Relaxed point defects in Ni2TiGa (Fm-3m)

Each is one defect in a periodic cell, named by the atoms that it adds and removes. Nearby atoms may have rearranged, and its site needn't be the most stable one. Unless it was free, the lattice is the bulk crystal's, which may come from another functional.

One Ni vacancy (Ga16Ni31Ti16), relaxed in r2SCAN:
63
Lattice="-5.8325 5.8325 -5.8325 5.8325 5.8325 -5.8325 5.8325 -5.8325 -5.8325" pbc="T T T"
Ti 5.824 2.921 -14.573
Ti 2.921 5.824 -14.573
Ga 5.822 5.822 -14.57
Ni 4.371 1.487 -13.12
Ni 4.331 4.331 -13.08
Ni 1.487 4.371 -13.12
Ga 5.84 2.917 -11.666
Ga 2.917 5.84 -11.666
Ti 5.824 5.824 -11.67
Ti 0.073 0.073 -11.592
Ti 2.843 2.843 -11.592
Ni 4.371 -1.454 -10.179
Ni 4.392 1.458 -10.207
Ni 7.291 1.458 -10.207
Ni 10.189 1.458 -10.207
Ni -1.454 4.371 -10.179
Ni 1.458 4.392 -10.207
Ni 4.371 4.371 -10.235
Ni 1.458 7.291 -10.207
Ni 1.458 10.189 -10.207
Ti 2.843 0.073 -8.822
Ti 0.073 2.843 -8.822
Ga 5.832 5.832 -8.756
Ti 5.824 -2.908 -8.744
Ga 5.84 -0.001 -8.748
Ga 2.927 2.927 -8.738
Ti 5.828 2.924 -8.741
Ga 8.742 2.917 -8.748
Ti -2.908 5.824 -8.744
Ga -0.001 5.84 -8.748
Ti 2.924 5.828 -8.741
Ga 2.917 8.742 -8.748
Ni 1.487 -1.454 -7.294
Ni 4.331 -1.415 -7.334
Ni 4.371 1.43 -7.294
Ni -1.454 1.487 -7.294
Ni 1.458 1.458 -7.273
Ni 7.291 1.458 -7.291
Ni -1.415 4.331 -7.334
Ni 1.43 4.371 -7.294
Ni 7.262 4.378 -7.287
Ni 1.458 7.291 -7.291
Ni 4.378 7.262 -7.287
Ni 4.418 4.418 -7.248
Ti 2.921 -2.908 -5.841
Ga 5.822 -2.905 -5.844
Ga 2.917 -0.001 -5.825
Ti 5.824 -0.005 -5.841
Ti -2.908 2.921 -5.841
Ga -0.001 2.917 -5.825
Ti 2.924 2.924 -5.838
Ga 5.832 2.909 -5.834
Ga -2.905 5.822 -5.844
Ti -0.005 5.824 -5.841
Ga 2.909 5.832 -5.834
Ni 1.458 -1.458 -4.374
Ni -1.458 1.458 -4.374
Ni 1.458 1.458 -4.374
Ni 4.374 1.458 -4.374
Ni 1.458 4.374 -4.374
Ni 4.378 4.378 -4.403
Ga 2.917 2.917 -2.923
Ni 1.458 1.458 -1.476

One Ti vacancy (Ga16Ni32Ti15), relaxed in r2SCAN:
63
Lattice="-5.8325 5.8325 -5.8325 5.8325 5.8325 -5.8325 5.8325 -5.8325 -5.8325" pbc="T T T"
Ti 5.703 3.013 -14.677
Ni 7.184 1.537 -13.2
Ni 4.377 1.473 -13.136
Ni 4.295 4.297 -13.017
Ga 3.016 0.001 -11.664
Ti 5.831 0.001 -11.664
Ga 8.647 0.001 -11.664
Ga 5.831 2.917 -11.664
Ga 2.915 5.833 -11.664
Ti 2.818 2.82 -11.536
Ni 10.732 -0.931 -10.732
Ni 0.93 0.932 -10.732
Ni 1.472 -1.473 -10.19
Ni 4.377 -1.472 -10.192
Ni 7.285 1.473 -10.192
Ni 4.359 4.361 -10.21
Ni 1.471 7.287 -10.192
Ni 7.184 -1.536 -10.128
Ni 4.478 1.537 -10.128
Ni 1.535 4.48 -10.128
Ga 2.88 -2.881 -8.782
Ti 8.844 -0.127 -8.844
Ti 2.818 0.128 -8.844
Ti 0.126 2.82 -8.844
Ti 5.703 -3.012 -8.651
Ga 8.713 -2.95 -8.713
Ga 5.831 0.001 -8.748
Ga 2.949 2.951 -8.713
Ti 5.959 3.013 -8.651
Ga -0.002 5.833 -8.748
Ti 3.011 5.961 -8.651
Ga -0.002 0.001 -8.647
Ni 4.295 -1.352 -7.368
Ni 7.367 1.353 -7.368
Ni -1.354 4.297 -7.368
Ni 7.305 -4.358 -7.305
Ni 1.471 -1.472 -7.285
Ni 7.303 -1.453 -7.304
Ni -1.474 1.473 -7.285
Ni 4.359 1.454 -7.304
Ni 1.452 4.361 -7.304
Ni 4.357 4.359 -7.305
Ni 1.535 1.537 -7.184
Ni 4.899 -4.9 -6.763
Ti 3.011 -3.012 -5.959
Ti -3.014 3.013 -5.959
Ga 5.831 -2.815 -5.831
Ti -0.002 0.001 -5.831
Ga 2.915 0.001 -5.831
Ti 5.831 0.001 -5.831
Ga 5.831 2.816 -5.831
Ga -0.002 2.917 -5.831
Ti 3.011 3.013 -5.703
Ni 1.535 -1.536 -4.479
Ni -1.538 1.537 -4.479
Ni 4.357 -4.358 -4.358
Ni 4.359 -1.453 -4.359
Ni 1.471 1.473 -4.378
Ni 4.295 1.353 -4.295
Ga -0.002 0.001 -3.016
Ga 2.949 -2.95 -2.95
Ti 2.818 -0.127 -2.819
Ni 0.93 -0.931 -0.93

One Ga vacancy (Ga15Ni32Ti16), relaxed in r2SCAN:
63
Lattice="-5.8325 5.8325 -5.8325 5.8325 5.8325 -5.8325 5.8325 -5.8325 -5.8325" pbc="T T T"
Ga 2.913 2.919 -14.55
Ti 5.841 2.923 -14.578
Ga 5.81 5.806 -14.581
Ni 1.475 1.469 -13.092
Ni 4.355 1.478 -13.092
Ni 1.461 4.371 -13.087
Ni 4.363 4.358 -13.092
Ti 0.012 -0.012 -11.652
Ga 5.859 2.916 -11.686
Ti 8.742 2.914 -11.655
Ga 2.928 5.853 -11.685
Ga 8.748 0.022 -11.638
Ga 0.031 8.77 -11.633
Ti 2.89 2.942 -11.547
Ni 1.313 4.519 -10.351
Ni 4.393 1.439 -10.258
Ni 4.327 -1.437 -10.168
Ni 1.458 1.395 -10.206
Ni -1.428 1.469 -10.189
Ni 7.269 1.506 -10.168
Ni -1.423 4.371 -10.203
Ni 4.437 4.375 -10.206
Ni 1.461 7.255 -10.203
Ni 4.363 7.261 -10.189
Ni 1.529 -1.401 -10.135
Ni 7.233 4.303 -10.135
Ga 5.864 -0.032 -8.77
Ti 8.751 -0.009 -8.755
Ga -2.886 2.919 -8.751
Ti 0.117 2.942 -8.774
Ni 2.872 2.961 -8.792
Ti 2.89 5.716 -8.774
Ga 2.913 8.719 -8.751
Ti 3.004 0.193 -8.66
Ti 5.639 2.829 -8.66
Ga -0.021 5.853 -8.736
Ni 4.344 -1.465 -7.32
Ni 1.496 -1.437 -7.337
Ni 1.406 1.439 -7.271
Ni -1.428 1.478 -7.309
Ni 7.297 1.488 -7.32
Ni 7.269 4.337 -7.337
Ni -1.428 4.358 -7.301
Ni 4.393 4.426 -7.271
Ni 1.475 7.261 -7.301
Ni 4.355 7.261 -7.309
Ni 1.458 4.375 -7.227
Ti 3.004 2.829 -6.025
Ga 5.812 -2.928 -5.852
Ti 5.727 0.105 -5.937
Ga -2.917 5.806 -5.854
Ti 0.012 -0.013 -5.819
Ga 2.894 -0.032 -5.8
Ti -2.914 2.923 -5.823
Ga -0.022 2.916 -5.805
Ti 0.012 5.82 -5.82
Ni 1.496 1.506 -4.395
Ni 4.344 1.488 -4.367
Ni 1.529 4.303 -4.431
Ni 4.327 4.337 -4.395
Ga 0.026 0.022 -2.915
Ti 2.909 -0.009 -2.913
Ti 0.009 2.914 -2.922
